Relaxed structures: Fm-3m TiN(100) on I4/mcm TlInSe2(211)

8 cells of TiN(100) on 1 of TlInSe2(211), with [01-3] along [1-1-1]; the film is strained by −0.5% and −1.9% in the plane and +0.6% along its normal. The learned potential PET-MAD placed the film on the substrate, for up to three pairs of terminations. DFT then relaxed up to 6 Å on each side of the interface, with the rest of the substrate held and the rest of the film rigid, and the same atoms of each slab alone.

The interface (14 In, 48 N, 28 Se, 48 Ti and 14 Tl atoms), relaxed in r2SCAN+rVV10:
152
Lattice="6.6595 0 0 -1.3501 10.5094 0 0 0 48" pbc="T T F"
Tl 5.066 9.832 7.149
Se 2.881 4.249 7.39
Se -0.194 7.074 7.695
Se 1.447 10.318 7.815
In 5.301 4.916 7.944
Se 6.267 2.559 8.462
In 3.69 2.11 8.616
Tl 2.728 7.492 8.578
Tl 1.444 4.854 10.275
In 0.603 10.204 10.299
Se 4.69 9.804 10.511
Se 4.644 5.405 10.971
Se 2.87 1.979 11.131
Se 1.438 8.089 11.599
Tl 6.194 2.449 11.833
In 5.519 7.704 11.833
In 3.749 5.234 13.43
Tl 3.074 10.488 13.43
Se 1.167 4.856 13.674
Se 1.095 0.452 14.162
Se 4.634 7.545 14.296
Se 4.562 3.141 14.784
In 1.98 2.763 15.028
Tl 1.305 8.018 15.028
In 0.21 0.293 16.625
Tl -0.465 5.548 16.625
Se 2.936 10.425 16.869
Se 2.865 6.021 17.357
Se 1.095 2.604 17.49
Se -0.327 8.709 17.978
Tl 4.424 3.077 18.222
In 3.75 8.332 18.222
Tl 2.655 0.607 19.82
In 1.98 5.862 19.82
Se -0.603 5.484 20.064
Se 5.984 1.08 20.552
Se 2.865 8.173 20.685
Se 2.793 3.769 21.173
In 0.21 3.391 21.417
Tl -0.465 8.646 21.417
In 5.096 0.941 23.024
Tl 4.392 6.153 22.973
Se 2.494 0.6 23.234
Se 1.005 6.604 23.788
Se 6.085 3.193 23.9
Se 4.472 9.271 24.327
In 1.846 8.948 24.5
Tl 2.922 3.718 24.668
Tl 1.04 1.268 26.165
In 0.284 6.499 26.314
Se 4.135 1.758 26.938
Se 1.088 8.866 27.026
Se 4.475 6.107 27.059
Tl 4.198 9.439 27.326
Se 1.302 4.348 27.409
In 5.441 3.763 27.682
N 5.673 3.744 29.994
N 1.703 2.426 30.142
N 0.359 6.407 30.129
N -0.968 10.33 30.136
N 4.374 1.113 30.205
Ti 1.071 4.444 30.191
N 3.031 5.079 30.16
Ti 4.988 5.784 30.224
N 4.353 7.714 30.168
N 1.702 9.019 30.187
Ti 2.386 0.462 30.298
Ti 6.381 1.751 30.296
Ti 3.656 3.052 30.275
Ti 2.349 7.06 30.29
Ti -0.286 8.371 30.291
Ti 3.684 9.664 30.32
N 2.371 0.477 32.284
Ti 4.367 1.134 32.328
N 6.364 1.794 32.274
Ti 1.696 2.462 32.304
N 3.699 3.104 32.268
Ti 5.696 3.771 32.275
N 1.029 4.417 32.254
Ti 3.019 5.067 32.293
N 5.02 5.727 32.254
Ti 0.356 6.369 32.292
N 2.357 7.04 32.276
Ti 4.364 7.691 32.316
N -0.302 8.353 32.278
Ti 1.693 9.011 32.334
N 3.689 9.667 32.304
Ti -0.975 10.33 32.323
Ti 2.372 0.473 34.382
N 4.368 1.132 34.443
Ti 6.366 1.789 34.37
N 1.701 2.446 34.432
Ti 3.696 3.102 34.367
N 5.695 3.76 34.411
Ti 1.03 4.416 34.362
N 3.029 5.072 34.429
Ti 5.029 5.729 34.364
N 0.362 6.386 34.426
Ti 2.358 7.041 34.377
N 4.355 7.697 34.437
Ti -0.308 8.356 34.377
N 1.691 9.012 34.445
Ti 3.689 9.671 34.386
N -0.974 10.327 34.44
N 2.373 0.473 36.512
Ti 4.368 1.132 36.545
N 6.366 1.787 36.512
Ti 1.702 2.446 36.545
N 3.7 3.101 36.512
Ti 5.696 3.76 36.545
N 1.034 4.414 36.512
Ti 3.029 5.073 36.545
N 5.027 5.728 36.512
Ti 0.363 6.387 36.545
N 2.361 7.042 36.512
Ti 4.357 7.7 36.545
N -0.305 8.355 36.512
Ti 1.691 9.014 36.545
N 3.689 9.669 36.512
Ti -0.975 10.328 36.545
Ti 2.37 0.473 38.629
Ti 6.363 1.787 38.629
Ti 3.697 3.1 38.629
Ti 1.031 4.414 38.629
Ti 5.024 5.728 38.629
Ti 2.358 7.041 38.629
Ti -0.308 8.355 38.629
Ti 3.686 9.669 38.629
N 4.368 1.129 38.651
N 1.702 2.443 38.651
N 5.696 3.757 38.651
N 3.029 5.07 38.651
N 0.363 6.384 38.651
N 4.357 7.698 38.651
N 1.691 9.011 38.651
N -0.975 10.325 38.651
Ti 4.368 1.13 40.644
Ti 1.702 2.444 40.644
Ti 5.695 3.757 40.644
Ti 3.029 5.071 40.644
Ti 0.363 6.385 40.644
Ti 4.356 7.698 40.644
Ti 1.69 9.012 40.644
Ti -0.976 10.326 40.644
N 2.372 0.474 40.84
N 6.365 1.788 40.84
N 3.699 3.102 40.84
N 1.033 4.415 40.84
N 5.026 5.729 40.84
N 2.36 7.043 40.84
N -0.306 8.356 40.84
N 3.688 9.67 40.84

The slab of I4/mcm TlInSe2(211) alone (14 In, 28 Se and 14 Tl atoms), relaxed in r2SCAN+rVV10:
56
Lattice="6.6595 0 0 -1.3501 10.5094 0 0 0 33.6" pbc="T T F"
Tl 5.066 9.832 6.514
Se 2.881 4.249 6.755
Se -0.194 7.074 7.06
Se 1.447 10.318 7.18
In 5.301 4.916 7.309
Se 6.267 2.559 7.828
Tl 2.728 7.492 7.944
In 3.69 2.11 7.982
Tl 1.444 4.854 9.64
In 0.603 10.204 9.664
Se 4.69 9.804 9.877
Se 4.644 5.405 10.336
Se 2.87 1.979 10.496
Se 1.438 8.089 10.964
Tl 6.194 2.449 11.198
In 5.519 7.704 11.198
In 3.749 5.234 12.796
Tl 3.074 10.488 12.796
Se 1.167 4.856 13.04
Se 1.095 0.452 13.528
Se 4.634 7.545 13.661
Se 4.562 3.141 14.149
In 1.98 2.763 14.393
Tl 1.305 8.018 14.393
In 0.21 0.293 15.99
Tl -0.465 5.548 15.99
Se 2.936 10.425 16.234
Se 2.865 6.021 16.722
Se 1.095 2.604 16.856
Se -0.327 8.709 17.344
Tl 4.424 3.077 17.588
In 3.75 8.332 17.588
Tl 2.655 0.607 19.185
In 1.98 5.862 19.185
Se -0.603 5.484 19.429
Se 5.984 1.08 19.917
Se 2.865 8.173 20.05
Se 2.793 3.769 20.538
In 0.21 3.391 20.782
Tl -0.465 8.646 20.782
In 5.118 0.879 22.403
Tl 4.444 6.173 22.441
Se 2.532 0.511 22.622
Se 1.107 6.62 23.092
Se 5.997 3.183 23.255
Se 4.587 9.29 23.739
Tl 2.548 3.725 23.934
In 1.999 8.912 23.936
In 0.307 6.479 25.609
Tl 1.232 1.109 25.657
Se 4.381 6.057 25.775
In 5.335 3.696 26.261
Se 1.191 8.78 26.424
Se 4.19 1.526 26.482
Se 1.095 4.334 26.837
Tl 4.244 9.291 27.015

The strained slab of Fm-3m TiN(100) alone (48 N and 48 Ti atoms), relaxed in r2SCAN+rVV10:
96
Lattice="6.6595 0 0 -1.3501 10.5094 0 0 0 24" pbc="T T F"
N 4.371 1.132 6.649
N 1.704 2.446 6.649
N 5.698 3.76 6.648
N 3.032 5.074 6.648
N 0.366 6.387 6.648
N 4.359 7.701 6.648
N 1.693 9.014 6.649
N -0.973 10.328 6.649
Ti 2.374 0.475 6.832
Ti 6.367 1.789 6.832
Ti 3.701 3.103 6.832
Ti 1.035 4.417 6.832
Ti 5.029 5.73 6.832
Ti 2.362 7.044 6.832
Ti -0.304 8.358 6.832
Ti 3.69 9.671 6.832
N 2.374 0.476 8.811
Ti 4.371 1.133 8.85
N 6.368 1.789 8.811
Ti 1.705 2.446 8.85
N 3.701 3.103 8.811
Ti 5.698 3.76 8.85
N 1.035 4.417 8.811
Ti 3.032 5.074 8.85
N 5.029 5.73 8.811
Ti 0.366 6.387 8.85
N 2.363 7.044 8.811
Ti 4.359 7.701 8.85
N -0.303 8.358 8.811
Ti 1.693 9.014 8.85
N 3.69 9.671 8.811
Ti -0.973 10.328 8.85
Ti 2.375 0.476 10.903
Ti 6.368 1.789 10.903
Ti 3.702 3.103 10.903
Ti 1.036 4.417 10.903
Ti 5.029 5.73 10.903
Ti 2.363 7.044 10.903
Ti -0.303 8.357 10.903
Ti 3.691 9.671 10.903
N 4.371 1.133 10.971
N 1.705 2.446 10.971
N 5.699 3.76 10.971
N 3.033 5.074 10.971
N 0.366 6.387 10.971
N 4.36 7.701 10.971
N 1.694 9.014 10.971
N -0.972 10.328 10.971
N 2.375 0.475 13.048
N 6.369 1.788 13.048
N 3.702 3.102 13.048
N 1.036 4.416 13.048
N 5.03 5.73 13.048
N 2.364 7.043 13.048
N -0.302 8.357 13.048
N 3.691 9.671 13.048
Ti 4.371 1.134 13.081
Ti 1.705 2.447 13.081
Ti 5.698 3.761 13.081
Ti 3.032 5.075 13.081
Ti 0.366 6.388 13.081
Ti 4.359 7.702 13.081
Ti 1.693 9.016 13.081
Ti -0.973 10.329 13.081
Ti 2.372 0.475 15.165
N 4.371 1.131 15.187
Ti 6.365 1.788 15.165
N 1.705 2.445 15.187
Ti 3.699 3.102 15.165
N 5.698 3.758 15.187
Ti 1.033 4.416 15.165
N 3.032 5.072 15.187
Ti 5.027 5.729 15.165
N 0.366 6.386 15.187
Ti 2.361 7.043 15.165
N 4.359 7.699 15.187
Ti -0.305 8.357 15.165
N 1.693 9.013 15.187
Ti 3.688 9.67 15.165
N -0.973 10.327 15.187
Ti 4.37 1.131 17.18
Ti 1.704 2.445 17.18
Ti 5.698 3.759 17.18
Ti 3.032 5.072 17.18
Ti 0.366 6.386 17.18
Ti 4.359 7.7 17.18
Ti 1.693 9.014 17.18
Ti -0.973 10.327 17.18
N 2.374 0.476 17.376
N 6.368 1.789 17.376
N 3.701 3.103 17.376
N 1.035 4.417 17.376
N 5.029 5.73 17.376
N 2.363 7.044 17.376
N -0.303 8.358 17.376
N 3.69 9.671 17.376
